Relaxed crystal structures

CaTc2Ge2 (I4/mmm), relaxed in PBE:
{"group": "I4/mmm", "cell": {"a": 4.097, "c": 11.024}, "sites": [["Ca", "2a", 0, 0, 0], ["Tc", "4d", 0, 0.5, 0.25], ["Ge", "4e", 0, 0, 0.3819]]}

ThTc2Ge2 (I4/mmm), relaxed in r2SCAN:
{"group": "I4/mmm", "cell": {"a": 4.301, "c": 10.116}, "sites": [["Th", "2a", 0, 0, 0], ["Tc", "4d", 0, 0.5, 0.25], ["Ge", "4e", 0, 0, 0.3709]]}

BaCu2Ge2 (I4/mmm), relaxed in PBE:
{"group": "I4/mmm", "cell": {"a": 4.417, "c": 10.513}, "sites": [["Ba", "2a", 0, 0, 0], ["Cu", "4d", 0, 0.5, 0.25], ["Ge", "4e", 0, 0, 0.3669]]}
